Relaxed structures from a DFT study of one H2O molecule in amorphous Al2SiO5

They can include metastable forms, forms that only their symmetry keeps from distorting, and reference structures, such as a clean host or a free molecule. Many lattices were held, and may come from another functional. Learned potentials proposed many of the starting structures, and made any amorphous part.

A cell of the film with one added H2O (28 Al, 2 H, 71 O and 14 Si atoms), relaxed in r2SCAN+rVV10:
115
Lattice="11.0109 -0.311 -0.2286 -0.3067 11.0118 0.2055 -0.2306 0.2105 10.8225" pbc="T T T"
Si 9.353 2.633 0.024
O 8.017 6.483 0.003
H 6.123 3.68 0.095
O 7.823 2.094 0.277
O 1.295 3.651 0.309
O 9.702 4.315 0.286
O 1.559 0.87 0.639
O 6.482 4.487 0.565
Al 2.628 6.582 0.602
O 0.989 9.427 0.742
Al 0.041 7.957 0.772
O 10.337 1.895 0.999
O 5.51 1.061 1.104
Al 4.077 9.519 1.214
Al 0.329 4.812 1.314
O 3.469 5.214 1.343
O 0.971 6.452 1.306
O 3.572 7.856 1.365
Si 7.163 1.312 1.536
H 6.123 4.349 1.498
O 6.177 6.726 1.643
Al 1.079 2.298 1.663
O 9.752 7.669 1.718
Al 8.034 6.879 1.83
O 7.386 10.786 1.784
Si 1.296 10.549 1.943
O 3.035 2.579 2.097
O 3.024 10.659 2.107
Al 4.13 1.21 2.278
O 5.399 9.162 2.365
Si 3.663 4.089 2.487
Al 4.86 7.402 2.549
O 5.247 3.779 2.653
O 0.738 3.889 2.725
O 1.069 0.849 2.897
O 7.295 2.103 2.89
O 7.852 8.399 2.95
Si 6.882 9.689 2.86
O 8.325 5.628 3.06
Al 9.682 8.679 3.206
O 0.924 9.409 3.164
O 9.59 10.342 3.676
O 5.007 1.154 3.764
Si 10.885 0.516 3.875
Al 6.118 2.901 3.924
O 3.059 4.491 3.931
O 10.32 1.992 3.985
O 4.211 7.077 4.079
O 6.631 10.304 4.302
Al 0.308 3.697 4.439
Si 8.547 4.992 4.494
O 10.375 7.808 4.566
Al 1.113 8.456 4.576
O 10.213 4.729 4.681
Si 5.632 -0.014 4.766
Al 3.048 6.024 4.763
O 1.448 6.746 4.818
O 7.429 3.889 4.922
O 5.069 3.274 5.321
O 4.204 9.904 5.262
O 0.615 0.604 5.576
Al -0.292 6.638 5.749
O 1.497 3.427 5.762
O 8.638 6.091 5.773
O 6.226 0.823 5.967
Al 3.444 3.54 6.089
O 1.669 9.234 6.077
O 3.496 5.422 6.365
Al 3.392 9.13 6.546
Al 6.268 3.714 6.558
O 3.026 1.896 6.83
O 10.172 2.162 6.805
O 6.301 5.559 6.811
Al 0.942 2.075 6.897
Al 0.442 10.26 6.933
Si 7.774 6.243 7.18
O 0.204 7.156 7.286
O 7.418 2.656 7.42
Al 4.689 6.182 7.468
O 4.213 7.891 7.531
O 9.943 9.664 7.475
Al 6.619 0.605 7.614
O 7.493 7.732 7.58
O 4.752 3.726 7.653
Si 8.944 2.161 7.804
O 1.555 0.341 7.89
O 8.431 0.549 8.019
Si 3.382 0.783 7.976
O 3.41 10.18 7.964
O 6.077 9.931 8.317
O 5.102 1.146 8.405
O 8.419 5.386 8.37
O 1.05 2.595 8.764
Si 9.266 10.361 8.766
Al 0.615 6.869 8.91
Al 7.086 8.64 8.979
Al 4.595 9.203 9.009
O 0.253 5.162 9.083
Si 4.34 4.097 9.167
O 2.775 4.425 9.195
O 9.306 2.772 9.254
O 5.018 5.622 9.267
O 10.561 0.209 9.424
Si 1.246 4.009 9.505
O 3.023 1.132 9.572
Al 1.198 0.986 9.666
O 8.437 9.371 9.706
O 10.316 7.104 9.834
O 2.089 7.247 9.785
Al 9.048 5.864 9.907
O 5.67 7.994 9.868
Al 4.715 1.214 10.155
O 4.827 3.028 10.234
O 4.341 10.288 10.49
Al 5.99 6.417 10.707

A cell of the film with one added H2O (28 Al, 2 H, 71 O and 14 Si atoms), relaxed in r2SCAN+rVV10:
115
Lattice="11.0109 -0.311 -0.2286 -0.3067 11.0118 0.2055 -0.2306 0.2105 10.8225" pbc="T T T"
Si 9.398 2.681 0.1
O 7.996 6.295 0.11
O 1.351 3.634 0.317
O 9.788 4.332 0.268
O 7.848 2.316 0.546
O 1.564 0.845 0.631
Al 2.724 6.521 0.562
Al 0.086 7.915 0.745
O 0.989 9.41 0.712
O 10.386 1.871 0.994
O 5.522 1.015 1.177
Al 4.106 9.521 1.179
Al 0.423 4.821 1.302
O 1.037 6.455 1.261
O 3.651 7.83 1.298
O 7.72 -0.167 1.574
O 3.373 5.207 1.561
Si 7.117 1.367 1.687
Al 1.125 2.28 1.659
O 6.215 6.721 1.721
O 9.785 7.589 1.694
Al 8.077 6.813 1.895
Si 1.298 10.527 1.917
O 3.028 2.526 2.108
O 3.023 10.611 2.104
Al 4.145 1.173 2.299
O 5.435 9.152 2.328
Si 3.713 3.995 2.541
Al 4.857 7.4 2.569
O 0.742 3.878 2.72
O 5.253 3.65 2.772
Si 6.922 9.695 2.825
O 1.069 0.824 2.895
O 7.898 8.404 2.888
O 7.263 1.993 3.116
O 8.295 5.559 3.09
Al 9.734 8.662 3.149
O 0.87 9.375 3.124
O 9.57 10.315 3.616
Si 10.843 0.494 3.833
O 4.911 1.119 3.857
O 10.216 1.946 3.909
O 3.088 4.324 4.03
Al 6.071 2.822 4.114
O 4.149 7.036 4.067
O 6.636 10.265 4.273
Al 0.189 3.645 4.377
Si 8.526 4.946 4.525
O 10.363 7.795 4.547
Al 1.093 8.421 4.537
O 10.182 4.689 4.657
Al 2.973 5.965 4.692
O 1.398 6.701 4.734
Si 5.676 -0.035 4.79
O 7.409 3.887 5.033
O 4.285 9.855 5.322
Al 10.69 6.298 5.493
O 0.534 0.606 5.554
O 5.049 3.277 5.564
O 1.371 3.392 5.662
Al 3.248 3.505 5.78
O 8.712 6.09 5.753
O 6.354 0.875 5.893
O 1.668 9.225 6.01
O 3.369 5.317 6.291
Al 3.375 9.085 6.53
O 6.324 5.782 6.577
Al 6.29 3.861 6.687
O 2.919 2.001 6.809
O 10.168 2.32 6.825
Al 0.909 2.112 6.9
Al 0.453 10.259 6.882
Si 7.784 6.374 7.083
Al 4.635 6.072 7.236
O 0.241 7.097 7.249
O 7.649 7.904 7.372
O 7.373 2.667 7.487
O 4.172 7.788 7.491
O 10.008 9.58 7.488
Al 6.587 0.73 7.606
O 1.526 0.379 7.827
O 8.518 0.542 7.813
Si 8.932 2.178 7.799
Si 3.322 0.81 7.91
O 3.317 10.144 7.939
O 5.097 4.438 8.03
O 5.973 9.99 8.137
O 4.944 1.222 8.169
O 8.297 5.508 8.345
Al 7.064 8.764 8.711
Si 9.29 10.385 8.684
O 1.05 2.589 8.784
Al 0.632 6.842 8.887
Al 4.558 9.207 8.93
O 0.304 5.131 9.087
O 2.864 4.373 9.246
O 9.168 2.698 9.323
O 10.572 0.195 9.392
O 3.035 1.056 9.548
Si 1.325 3.995 9.514
Si 4.456 4.223 9.53
O 8.302 9.513 9.62
O 6.784 0.868 9.722
Al 1.221 0.971 9.66
O 5.771 8.03 9.691
O 10.3 7.093 9.801
O 2.103 7.223 9.765
Al 9.033 5.854 9.886
H 7.279 0.077 10.043
Al 4.827 1.155 10.037
H 7.211 1.678 10.15
O 4.936 2.909 10.234
O 4.855 5.583 10.279
O 4.373 10.238 10.434
Al 6.012 6.691 10.8

A cell of the film with one added H2O (28 Al, 2 H, 71 O and 14 Si atoms), relaxed in r2SCAN+rVV10:
115
Lattice="11.0109 -0.311 -0.2286 -0.3067 11.0118 0.2055 -0.2306 0.2105 10.8225" pbc="T T T"
Si 9.433 2.623 0.09
O 7.993 6.452 0.13
O 1.355 3.654 0.274
O 9.78 4.288 0.328
O 7.891 2.138 0.444
Al 2.728 6.516 0.526
O 1.615 0.842 0.606
Al 0.062 7.885 0.739
O 0.96 9.403 0.715
O 10.425 1.828 0.996
O 5.551 1.023 1.137
O 3.67 7.834 1.246
Al 4.152 9.517 1.186
Al 0.42 4.827 1.299
O 1.053 6.456 1.288
Si 7.181 1.285 1.635
Al 1.158 2.281 1.633
O 3.376 5.245 1.604
O 6.205 6.677 1.743
O 9.8 7.624 1.733
O 7.409 10.755 1.803
Al 8.089 6.838 1.898
Si 1.331 10.516 1.904
O 3.063 2.538 2.083
O 3.067 10.627 2.072
Al 4.169 1.181 2.291
O 5.428 9.114 2.378
Si 3.727 4.009 2.542
Al 4.824 7.353 2.551
O 5.276 3.682 2.742
O 0.783 3.871 2.709
O 1.116 0.829 2.87
Si 6.912 9.647 2.874
O 7.288 1.992 3.036
O 8.372 5.509 3.004
O 7.894 8.364 2.975
O 0.994 9.389 3.14
Al 9.731 8.667 3.178
O 9.617 10.329 3.603
O 4.955 1.142 3.834
O 10.274 1.95 3.916
Si -0.107 0.81 4.044
O 3.108 4.311 4.042
Al 6.129 2.858 4.05
O 4.122 7.053 4.066
O 6.656 10.279 4.306
Al 0.252 3.647 4.381
Si 8.582 4.957 4.465
Al 1.153 8.433 4.546
O 10.42 7.846 4.561
O 10.227 4.687 4.682
Al 2.976 5.96 4.7
Si 5.687 -0.01 4.784
O 1.407 6.699 4.772
O 7.46 3.899 4.98
O 4.292 9.892 5.325
O 0.622 0.605 5.525
O 5.111 3.306 5.524
Al 10.706 6.335 5.496
O 8.706 6.175 5.62
O 1.428 3.345 5.687
Al 3.309 3.508 5.791
O 6.341 0.907 5.907
O 1.713 9.219 6.044
O 3.415 5.323 6.289
O 6.352 5.809 6.53
Al 6.342 3.928 6.619
Al 3.416 9.109 6.551
O 3.104 2.004 6.832
O 10.159 2.202 6.801
Al 0.913 2.07 6.894
Al 0.481 10.263 6.871
Si 7.818 6.472 6.976
Al 4.672 6.114 7.22
O 0.178 7.178 7.264
O 7.564 7.99 7.262
O 9.97 9.731 7.408
O 7.443 2.819 7.519
O 4.211 7.821 7.5
Al 6.625 0.682 7.574
O 1.595 0.379 7.81
Si 8.965 2.213 7.832
Si 3.421 0.838 7.937
O 3.443 10.211 7.941
O 8.428 0.613 8.003
O 5.134 4.501 8.05
O 8.45 5.662 8.195
O 6.059 10.008 8.203
O 5.133 1.249 8.376
O 1.072 2.572 8.742
Al 7.131 8.734 8.738
Si 9.295 10.401 8.706
Al 0.524 6.814 8.896
O 0.274 5.085 8.967
Al 4.638 9.257 8.976
H 7.186 3.95 9.083
O 2.833 4.378 9.149
O 9.318 2.758 9.307
O 10.592 0.22 9.383
O 3.058 1.109 9.542
Si 1.301 3.997 9.459
Si 4.398 4.33 9.523
Al 1.237 0.977 9.639
O 8.444 9.383 9.593
O 5.798 8.043 9.702
O 2.008 7.205 9.755
O 7.198 4.467 9.914
Al 8.872 5.75 9.91
O 10.234 6.967 9.864
Al 4.737 1.277 10.157
O 4.861 3.04 10.319
O 4.668 5.731 10.277
O 4.425 10.304 10.465
H 6.891 3.832 10.598
Al 5.994 6.686 10.806

A cell of the film with one added H2O (28 Al, 2 H, 71 O and 14 Si atoms), relaxed in r2SCAN+rVV10:
115
Lattice="11.0109 -0.311 -0.2286 -0.3067 11.0118 0.2055 -0.2306 0.2105 10.8225" pbc="T T T"
O 7.96 6.619 0.063
Si 9.393 2.515 0.227
O 1.367 3.545 0.36
O 7.833 2.106 0.487
O 9.762 4.106 0.522
Al 2.754 6.453 0.545
O 1.553 0.748 0.675
Al 0.172 7.873 0.826
O 1.143 9.321 0.827
O 10.388 1.632 1.066
O 5.487 1.051 1.231
O 1.052 6.361 1.245
Al 0.383 4.737 1.331
O 3.671 7.785 1.277
Al 4.09 9.486 1.316
O 3.412 5.183 1.603
Si 7.127 1.276 1.675
Al 1.11 2.207 1.696
O 6.203 6.674 1.721
O 9.826 7.592 1.735
O 7.334 10.725 1.808
Al 8.083 6.805 1.878
Si 1.331 10.476 2.015
O 3.032 2.487 2.122
O 3.041 10.593 2.235
Al 4.141 1.158 2.388
O 5.394 9.049 2.455
Si 3.712 3.954 2.575
Al 4.817 7.274 2.582
O 5.247 3.619 2.827
O 0.743 3.808 2.767
Si 6.887 9.615 2.897
O 1.111 0.783 2.959
O 7.897 8.343 2.959
O 7.269 1.935 3.099
O 8.307 5.508 3.051
Al 9.734 8.63 3.21
O 0.894 9.336 3.225
O 9.593 10.282 3.678
Si 10.87 0.463 3.876
O 4.923 1.116 3.921
O 10.214 1.901 3.978
Al 6.083 2.748 4.121
O 3.058 4.243 4.062
O 4.054 6.953 4.064
O 6.626 10.269 4.311
Al 0.184 3.602 4.426
Si 8.507 4.905 4.492
O 10.362 7.762 4.607
Al 1.105 8.359 4.621
O 10.144 4.645 4.749
Al 2.917 5.876 4.747
Si 5.687 -0.043 4.845
O 1.35 6.627 4.835
O 7.428 3.818 5.034
O 4.26 9.921 5.441
O 0.633 0.594 5.568
O 5.051 3.215 5.596
Al 10.651 6.267 5.552
O 1.359 3.294 5.722
O 8.573 6.123 5.68
Al 3.24 3.41 5.802
O 6.383 0.923 5.905
O 1.695 9.154 6.098
O 6.118 5.75 6.229
O 3.279 5.172 6.339
O 6.986 8.36 6.357
Si 7.328 6.821 6.478
Al 6.323 3.86 6.63
Al 3.413 9.05 6.629
O 2.991 1.936 6.892
O 10.133 2.113 6.893
Al 0.486 10.235 6.873
Al 0.891 2.025 6.95
Al 4.563 5.991 7.166
O 9.916 9.66 7.248
O 0.08 7.07 7.341
O 4.174 7.661 7.32
Al 6.597 0.796 7.594
O 7.418 2.68 7.565
O 1.537 0.299 7.889
Si 8.956 2.101 7.944
Si 3.342 0.791 8.021
O 8.419 0.486 8.073
O 5.242 4.51 8.065
O 7.479 6.82 8.124
O 3.369 10.131 8.069
Al 6.816 8.585 8.161
O 5.98 10.106 8.174
O 5.038 1.214 8.416
Si 9.229 10.205 8.589
O 1.004 2.481 8.851
Al 0.651 6.784 8.933
H 8.049 4.818 9.004
O 0.444 5.07 9.104
O 8.923 5.23 9.073
O 8.313 8.947 9.114
O 2.929 4.217 9.231
Al 4.656 9.515 9.176
O 9.302 2.601 9.424
Al 8.715 7.079 9.433
O 2.993 1.081 9.624
Si 1.378 3.892 9.559
Si 4.514 4.29 9.553
O 5.659 8.143 9.606
O 10.241 10.817 9.635
Al 1.135 0.843 9.715
O 2.146 7.157 9.756
O 10.418 7.31 9.786
H 9.358 4.792 9.869
Al 4.688 1.31 10.242
O 5.001 3.02 10.334
O 4.811 5.69 10.27
O 4.41 10.405 10.657
Al 5.952 6.854 10.765
